Relaxed structures: P4/nmm SnO(001) on P-4m2 InGaAs2(001) [zincblende (100)]

5 cells of SnO(001) on 4 of InGaAs2(001), with [2-10] along [010]; the film is strained by −2.8% and −2.8% in the plane and +2.4% along its normal. The learned potential PET-MAD placed the film on the substrate, for up to three pairs of terminations. DFT then relaxed up to 6 Å on each side of the interface, with the rest of the substrate held and the rest of the film rigid, and the same atoms of each slab alone.

The interface (32 As, 16 Ga, 16 In, 50 O and 50 Sn atoms), relaxed in r2SCAN+rVV10:
164
Lattice="0 8.2574 0 -8.2574 0 0 0 0 60.48" pbc="T T F"
In 0 0.005 6.879
In -4.129 4.133 6.879
As -4.127 1.664 7.13
As 0.001 2.473 7.129
As -8.255 5.793 7.13
As -4.128 6.602 7.129
Ga -6.194 2.063 8.58
Ga -2.065 2.064 8.579
Ga -6.193 6.193 8.579
Ga -2.065 6.191 8.58
As -6.18 4.128 9.976
As -2.076 4.127 9.977
As -6.205 8.255 9.977
As -2.051 8.256 9.976
In -4.129 0 11.574
In 0 0 11.574
In -4.129 4.129 11.574
In 0 4.129 11.574
As -4.129 2.064 13.176
As 0 2.064 13.176
As -4.129 6.193 13.176
As 0 6.193 13.176
Ga -6.193 2.064 14.539
Ga -2.064 2.064 14.539
Ga -6.193 6.193 14.539
Ga -2.064 6.193 14.539
As -6.193 0 15.902
As -2.064 0 15.902
As -6.193 4.129 15.902
As -2.064 4.129 15.902
In -4.129 0 17.503
In 0 0 17.503
In -4.129 4.129 17.503
In 0 4.129 17.503
As -4.129 2.064 19.105
As 0 2.064 19.105
As -4.129 6.193 19.105
As 0 6.193 19.105
Ga -6.193 2.064 20.468
Ga -2.064 2.064 20.468
Ga -6.193 6.193 20.468
Ga -2.064 6.193 20.468
As -6.193 0 21.831
As -2.064 0 21.831
As -6.193 4.129 21.831
As -2.064 4.129 21.831
In -4.129 0 23.432
In 0 0 23.432
In -4.129 4.129 23.432
In 0 4.129 23.432
As -4.141 2.051 25.047
As -0.021 2.084 25.016
As -8.244 6.174 25.016
As -4.114 6.207 25.047
Ga -6.236 2.119 26.417
Ga -2.051 2.058 26.436
Ga -2.024 6.137 26.428
Ga -6.208 6.199 26.426
As -6.635 0.062 27.851
As -2.457 4.08 27.897
As -5.796 4.177 27.882
As -1.628 8.195 27.866
In -4.133 0.001 28.133
In -8.253 4.125 28.533
Sn -2.56 0.974 31.435
Sn -7.504 2.559 31.418
Sn -4.141 4.206 31.398
Sn -0.781 5.832 31.402
Sn -5.724 7.421 31.444
O -6.647 0.871 32.494
O -1.633 7.523 32.479
O -0.886 1.755 32.616
O -5.851 3.355 32.556
O -0.014 4.197 32.635
O -2.432 5.049 32.559
O -7.404 6.638 32.614
O -4.142 0.074 32.692
O -3.363 2.606 32.71
O -4.92 5.8 32.726
Sn -0.017 0.067 33.725
Sn -5.027 1.737 33.791
Sn -1.673 3.413 33.821
Sn -6.615 4.986 33.824
Sn -3.249 6.67 33.791
Sn -2.493 0.899 36.343
Sn -7.447 2.55 36.343
Sn -4.144 4.202 36.343
Sn -0.841 5.853 36.343
Sn -5.796 7.505 36.343
O -4.145 0.073 37.528
O -6.622 0.898 37.529
O -0.842 1.725 37.528
O -3.319 2.55 37.529
O -5.796 3.376 37.528
O -0.016 4.201 37.529
O -2.493 5.028 37.528
O -4.971 5.853 37.529
O -7.448 6.679 37.528
O -1.668 7.504 37.529
Sn -0.015 0.073 38.715
Sn -4.969 1.724 38.715
Sn -1.666 3.376 38.715
Sn -6.621 5.027 38.715
Sn -3.318 6.678 38.715
Sn -2.493 0.899 41.228
Sn -7.447 2.55 41.228
Sn -4.144 4.202 41.228
Sn -0.841 5.853 41.228
Sn -5.796 7.505 41.228
O -4.145 0.073 42.413
O -6.622 0.898 42.413
O -0.842 1.725 42.413
O -3.319 2.55 42.413
O -5.796 3.376 42.413
O -0.016 4.201 42.413
O -2.493 5.028 42.413
O -4.971 5.853 42.413
O -7.448 6.679 42.413
O -1.668 7.504 42.413
Sn -0.015 0.073 43.599
Sn -4.969 1.724 43.599
Sn -1.666 3.376 43.599
Sn -6.621 5.027 43.599
Sn -3.318 6.678 43.599
Sn -2.493 0.899 46.112
Sn -7.447 2.55 46.112
Sn -4.144 4.202 46.112
Sn -0.841 5.853 46.112
Sn -5.796 7.505 46.112
O -4.145 0.073 47.297
O -6.622 0.898 47.298
O -0.842 1.725 47.297
O -3.319 2.55 47.298
O -5.796 3.376 47.297
O -0.016 4.201 47.298
O -2.493 5.028 47.297
O -4.971 5.853 47.298
O -7.448 6.679 47.297
O -1.668 7.504 47.298
Sn -0.015 0.073 48.483
Sn -4.969 1.724 48.483
Sn -1.666 3.376 48.483
Sn -6.621 5.027 48.483
Sn -3.318 6.678 48.483
Sn -2.494 0.906 51.103
Sn -7.449 2.558 51.103
Sn -4.146 4.209 51.103
Sn -0.843 5.861 51.103
Sn -5.797 7.512 51.103
O -4.147 0.08 52.285
O -6.625 0.906 52.29
O -0.845 1.732 52.285
O -3.321 2.558 52.29
O -5.799 3.383 52.285
O -0.019 4.209 52.29
O -2.496 5.035 52.285
O -4.973 5.861 52.29
O -7.45 6.686 52.285
O -1.67 7.512 52.29
Sn -0.017 0.08 53.486
Sn -4.971 1.731 53.486
Sn -1.668 3.382 53.486
Sn -6.623 5.034 53.486
Sn -3.32 6.685 53.486

The strained slab of P4/nmm SnO(001) alone (50 O and 50 Sn atoms), relaxed in r2SCAN+rVV10:
100
Lattice="0 8.2574 0 -8.2574 0 0 0 0 35.84" pbc="T T F"
Sn -2.499 0.909 6.884
Sn -7.454 2.56 6.883
Sn -4.15 4.212 6.883
Sn -0.848 5.864 6.883
Sn -5.802 7.515 6.883
O -4.151 0.083 8.075
O -6.628 0.909 8.075
O -0.848 1.735 8.074
O -3.325 2.56 8.075
O -5.802 3.386 8.075
O -0.022 4.212 8.074
O -2.499 5.037 8.075
O -4.976 5.864 8.074
O -7.454 6.689 8.075
O -1.674 7.515 8.075
Sn -0.022 0.083 9.261
Sn -4.977 1.734 9.261
Sn -1.673 3.386 9.261
Sn -6.628 5.037 9.261
Sn -3.325 6.689 9.261
Sn -2.498 0.904 11.855
Sn -7.452 2.556 11.855
Sn -4.15 4.207 11.855
Sn -0.847 5.859 11.855
Sn -5.801 7.51 11.855
O -4.15 0.079 13.04
O -6.627 0.904 13.041
O -0.847 1.73 13.04
O -3.324 2.555 13.041
O -5.802 3.382 13.04
O -0.021 4.207 13.041
O -2.499 5.033 13.04
O -4.976 5.858 13.041
O -7.453 6.685 13.04
O -1.673 7.51 13.041
Sn -0.02 0.078 14.227
Sn -4.975 1.729 14.227
Sn -1.672 3.381 14.227
Sn -6.626 5.032 14.227
Sn -3.323 6.684 14.227
Sn -2.498 0.904 16.739
Sn -7.452 2.556 16.739
Sn -4.15 4.207 16.739
Sn -0.847 5.859 16.739
Sn -5.801 7.51 16.739
O -4.15 0.079 17.925
O -6.627 0.904 17.925
O -0.847 1.73 17.925
O -3.324 2.555 17.925
O -5.802 3.382 17.925
O -0.021 4.207 17.925
O -2.499 5.033 17.925
O -4.976 5.858 17.925
O -7.453 6.685 17.925
O -1.673 7.51 17.925
Sn -0.02 0.078 19.111
Sn -4.975 1.729 19.111
Sn -1.672 3.381 19.111
Sn -6.626 5.032 19.111
Sn -3.323 6.684 19.111
Sn -2.498 0.904 21.624
Sn -7.452 2.556 21.624
Sn -4.15 4.207 21.624
Sn -0.847 5.859 21.624
Sn -5.801 7.51 21.624
O -4.15 0.079 22.809
O -6.627 0.904 22.809
O -0.847 1.73 22.809
O -3.324 2.555 22.809
O -5.802 3.382 22.809
O -0.021 4.207 22.809
O -2.499 5.033 22.809
O -4.976 5.858 22.809
O -7.453 6.685 22.809
O -1.673 7.51 22.809
Sn -0.02 0.078 23.996
Sn -4.975 1.729 23.996
Sn -1.672 3.381 23.996
Sn -6.626 5.032 23.996
Sn -3.323 6.684 23.996
Sn -2.5 0.911 26.615
Sn -7.454 2.563 26.615
Sn -4.151 4.214 26.615
Sn -0.848 5.866 26.615
Sn -5.803 7.517 26.615
O -4.153 0.086 27.797
O -6.63 0.912 27.802
O -0.85 1.737 27.797
O -3.327 2.563 27.802
O -5.804 3.389 27.797
O -0.024 4.215 27.802
O -2.502 5.04 27.797
O -4.978 5.866 27.802
O -7.456 6.691 27.797
O -1.675 7.518 27.802
Sn -0.022 0.085 28.998
Sn -4.977 1.736 28.998
Sn -1.674 3.388 28.998
Sn -6.628 5.039 28.998
Sn -3.325 6.691 28.998

The interface (32 As, 16 Ga, 16 In, 50 O and 50 Sn atoms), relaxed in r2SCAN+rVV10:
164
Lattice="0 8.2574 0 -8.2574 0 0 0 0 60.48" pbc="T T F"
As -2.068 0.227 7.039
Ga -6.193 2.06 7.008
As -2.066 3.893 7.041
As -6.197 4.356 7.039
Ga -2.064 6.188 7.008
As -6.195 8.022 7.041
In -4.131 4.124 8.727
In -0.003 4.122 8.731
In -4.131 8.251 8.731
In -0.003 8.253 8.727
As -4.124 2.06 10.349
As -0.003 2.058 10.348
As -8.253 6.189 10.349
As -4.132 6.186 10.348
Ga -6.193 2.064 11.702
Ga -2.064 2.064 11.702
Ga -6.193 6.193 11.702
Ga -2.064 6.193 11.702
As -6.193 0 13.065
As -2.064 0 13.065
As -6.193 4.129 13.065
As -2.064 4.129 13.065
In -4.129 0 14.666
In 0 0 14.666
In -4.129 4.129 14.666
In 0 4.129 14.666
As -4.129 2.064 16.268
As 0 2.064 16.268
As -4.129 6.193 16.268
As 0 6.193 16.268
Ga -6.193 2.064 17.631
Ga -2.064 2.064 17.631
Ga -6.193 6.193 17.631
Ga -2.064 6.193 17.631
As -6.193 0 18.994
As -2.064 0 18.994
As -6.193 4.129 18.994
As -2.064 4.129 18.994
In -4.129 0 20.595
In 0 0 20.595
In -4.129 4.129 20.595
In 0 4.129 20.595
As -4.129 2.064 22.197
As 0 2.064 22.197
As -4.129 6.193 22.197
As 0 6.193 22.197
Ga -6.193 2.064 23.56
Ga -2.064 2.064 23.56
Ga -6.193 6.193 23.56
Ga -2.064 6.193 23.56
As -6.199 4.132 24.897
As -2.123 4.127 24.91
As -6.16 8.249 24.931
As -2.079 8.254 24.92
In -0.031 4.212 26.446
In -8.247 0.041 26.491
In -4.178 4.062 26.546
In -4.112 8.13 26.578
As -7.853 2.171 28.098
As -0.474 6.254 28.122
As -4.209 1.966 28.222
As -4.107 6.058 28.286
Ga -1.897 2.15 28.397
Ga -6.452 6.078 28.616
Sn -2.128 4.155 31.216
Sn -3.716 7.616 31.342
Sn -0.556 0.864 31.423
Sn -5.516 2.62 31.367
Sn -6.958 5.817 31.461
O -0.432 4.959 32.362
O -2.865 5.854 32.367
O -1.382 2.558 32.539
O -3.796 3.443 32.452
O -7.866 7.426 32.542
O -4.654 1.002 32.568
O -7.183 1.718 32.598
O -5.325 6.727 32.568
O -2.137 0.078 32.743
O -6.246 4.251 32.737
Sn -6.244 0.103 33.746
Sn -7.987 3.38 33.741
Sn -4.484 5.064 33.71
Sn -1.29 6.588 33.678
Sn -3.008 1.807 33.753
Sn -0.477 0.912 36.285
Sn -5.431 2.564 36.285
Sn -2.128 4.215 36.285
Sn -7.083 5.866 36.285
Sn -3.78 7.518 36.285
O -2.129 0.087 37.47
O -4.606 0.912 37.471
O -7.083 1.738 37.47
O -1.303 2.563 37.471
O -3.781 3.389 37.47
O -6.258 4.215 37.471
O -0.478 5.041 37.47
O -2.955 5.866 37.471
O -5.432 6.693 37.47
O -7.909 7.518 37.471
Sn -6.256 0.086 38.657
Sn -2.954 1.737 38.657
Sn -7.908 3.389 38.657
Sn -4.605 5.04 38.657
Sn -1.302 6.692 38.657
Sn -0.477 0.912 41.169
Sn -5.431 2.564 41.169
Sn -2.128 4.215 41.169
Sn -7.083 5.866 41.169
Sn -3.78 7.518 41.169
O -2.129 0.087 42.354
O -4.606 0.912 42.355
O -7.083 1.738 42.354
O -1.303 2.563 42.355
O -3.781 3.389 42.354
O -6.258 4.215 42.355
O -0.478 5.041 42.354
O -2.955 5.866 42.355
O -5.432 6.693 42.354
O -7.909 7.518 42.355
Sn -6.256 0.086 43.541
Sn -2.954 1.737 43.541
Sn -7.908 3.389 43.541
Sn -4.605 5.04 43.541
Sn -1.302 6.692 43.541
Sn -0.477 0.912 46.054
Sn -5.431 2.564 46.054
Sn -2.128 4.215 46.054
Sn -7.083 5.866 46.054
Sn -3.78 7.518 46.054
O -2.129 0.087 47.239
O -4.606 0.912 47.239
O -7.083 1.738 47.239
O -1.303 2.563 47.239
O -3.781 3.389 47.239
O -6.258 4.215 47.239
O -0.478 5.041 47.239
O -2.955 5.866 47.239
O -5.432 6.693 47.239
O -7.909 7.518 47.239
Sn -6.256 0.086 48.425
Sn -2.954 1.737 48.425
Sn -7.908 3.389 48.425
Sn -4.605 5.04 48.425
Sn -1.302 6.692 48.425
Sn -0.479 0.919 51.045
Sn -5.433 2.571 51.045
Sn -2.13 4.222 51.045
Sn -7.085 5.874 51.045
Sn -3.782 7.525 51.045
O -2.132 0.093 52.227
O -4.609 0.92 52.232
O -7.086 1.745 52.227
O -1.306 2.571 52.232
O -3.783 3.397 52.227
O -6.26 4.223 52.232
O -0.48 5.048 52.227
O -2.957 5.874 52.232
O -5.435 6.699 52.227
O -7.912 7.526 52.232
Sn -6.258 0.093 53.428
Sn -2.955 1.744 53.428
Sn -7.91 3.396 53.428
Sn -4.607 5.047 53.428
Sn -1.304 6.699 53.428
